Relaxed structures from a DFT study of the reaction SiCl2(g) → SiCl2* (addition to dangling bonds; the Si atom bridges the two sites) at the two atoms of one dimer (bare Ge and bare Ge) on otherwise H-covered Ge(001)-2×1

They can include metastable forms and reference structures, such as a clean host or a free molecule. Learned potentials proposed many of the starting structures, and made any amorphous part.

A slab (Cl2Ge112H46Si), relaxed in r2SCAN+rVV10 with the first 64 atoms held:
161
Lattice="16.001 0 0 0 16.001 0 0 0 27.5" pbc="T T F"
H 2 0.829 6
H 6 0.829 6
H 10.001 0.829 6
H 14.001 0.829 6
H 2 3.171 6
H 6 3.171 6
H 10.001 3.171 6
H 14.001 3.171 6
H 2 4.829 6
H 6 4.829 6
H 10.001 4.829 6
H 14.001 4.829 6
H 2 7.171 6
H 6 7.171 6
H 10.001 7.171 6
H 14.001 7.171 6
H 2 8.83 6
H 6 8.83 6
H 10.001 8.83 6
H 14.001 8.83 6
H 2 11.172 6
H 6 11.172 6
H 10.001 11.172 6
H 14.001 11.172 6
H 2 12.83 6
H 6 12.83 6
H 10.001 12.83 6
H 14.001 12.83 6
H 2 15.172 6
H 6 15.172 6
H 10.001 15.172 6
H 14.001 15.172 6
Ge 2 2 7
Ge 6 2 7
Ge 10.001 2 7
Ge 14.001 2 7
Ge 2 6 7
Ge 6 6 7
Ge 10.001 6 7
Ge 14.001 6 7
Ge 2 10.001 7
Ge 6 10.001 7
Ge 10.001 10.001 7
Ge 14.001 10.001 7
Ge 2 14.001 7
Ge 6 14.001 7
Ge 10.001 14.001 7
Ge 14.001 14.001 7
Ge 0 2 8.414
Ge 4 2 8.414
Ge 8.001 2 8.414
Ge 12.001 2 8.414
Ge 0 6 8.414
Ge 4 6 8.414
Ge 8.001 6 8.414
Ge 12.001 6 8.414
Ge 0 10.001 8.414
Ge 4 10.001 8.414
Ge 8.001 10.001 8.414
Ge 12.001 10.001 8.414
Ge 0 14.001 8.414
Ge 4 14.001 8.414
Ge 8.001 14.001 8.414
Ge 12.001 14.001 8.414
Ge 4.033 0 9.823
Ge 7.971 0 9.823
Ge 12.037 0 9.82
Ge 15.972 0 9.821
Ge 4.029 4 9.821
Ge 7.973 4.002 9.826
Ge 12.035 4 9.821
Ge 15.965 4.002 9.824
Ge 4.027 8 9.822
Ge 7.969 8.001 9.821
Ge 12.037 8 9.822
Ge 15.965 8.001 9.822
Ge 4.028 12.001 9.821
Ge 7.972 11.999 9.826
Ge 12.035 12 9.821
Ge 15.965 12 9.824
Ge 2.001 0 11.149
Ge 10.006 0 11.144
Ge 1.998 4 11.148
Ge 1.996 8.001 11.149
Ge 10 8 11.145
Ge 1.998 12.001 11.148
Ge 10.006 4.001 11.153
Ge 10.006 12 11.154
Ge 6.002 0 11.321
Ge 14.005 0 11.316
Ge 5.999 3.995 11.318
Ge 13.996 4.006 11.325
Ge 5.999 8.001 11.316
Ge 14.002 8 11.326
Ge 5.998 12.006 11.318
Ge 13.996 11.995 11.325
Ge 2.001 2 12.513
Ge 10.011 1.997 12.509
Ge 1.992 5.999 12.511
Ge 10.043 6.009 12.516
Ge 1.992 10.002 12.512
Ge 10.043 9.991 12.517
Ge 2 14.001 12.513
Ge 10.011 14.004 12.509
Ge 6.003 2 12.787
Ge 14 1.999 12.776
Ge 5.982 6.001 12.777
Ge 13.967 6.003 12.791
Ge 5.982 10 12.777
Ge 13.967 9.997 12.791
Ge 6.003 14.002 12.787
Ge 14 14.002 12.776
Ge 8.119 5.951 14.037
Ge 8.119 10.05 14.037
Ge 0.116 2 14.068
Ge 3.882 2 14.074
Ge 8.129 1.996 14.065
Ge 11.89 2.007 14.071
Ge 0.098 5.996 14.058
Ge 3.87 6 14.08
Ge 11.875 6.121 14.139
Ge 11.875 9.879 14.139
Ge 0.098 10.005 14.059
Ge 3.87 10.001 14.08
Ge 0.115 14.001 14.068
Ge 3.882 14.001 14.074
Ge 8.129 14.005 14.065
Ge 11.89 13.994 14.071
Ge 8.938 8.001 15.188
Ge 0.75 0 15.33
Ge 3.245 0 15.334
Ge 8.765 0 15.331
Ge 11.261 0 15.328
Ge 0.742 4.003 15.329
Ge 3.238 3.998 15.336
Ge 8.797 3.984 15.329
Ge 11.291 4.035 15.304
Ge 0.719 8 15.315
Ge 3.209 8 15.33
Ge 0.742 11.998 15.329
Ge 3.238 12.003 15.336
Ge 8.796 12.018 15.329
Ge 11.291 11.966 15.304
Ge 11.495 8 15.79
H 0.215 -0.001 16.773
H 3.781 0.001 16.776
H 8.224 0 16.771
H 11.79 0.001 16.773
H 0.208 4.001 16.771
H 3.774 4.002 16.78
H 8.242 3.987 16.763
H 11.785 3.99 16.763
H 0.196 8 16.762
H 3.707 8.001 16.784
Si 7.281 8.002 16.821
H 0.208 11.999 16.771
H 3.774 12.001 16.78
H 8.242 12.013 16.763
H 11.785 12.012 16.763
Cl 6.277 6.368 17.509
Cl 6.276 9.634 17.508
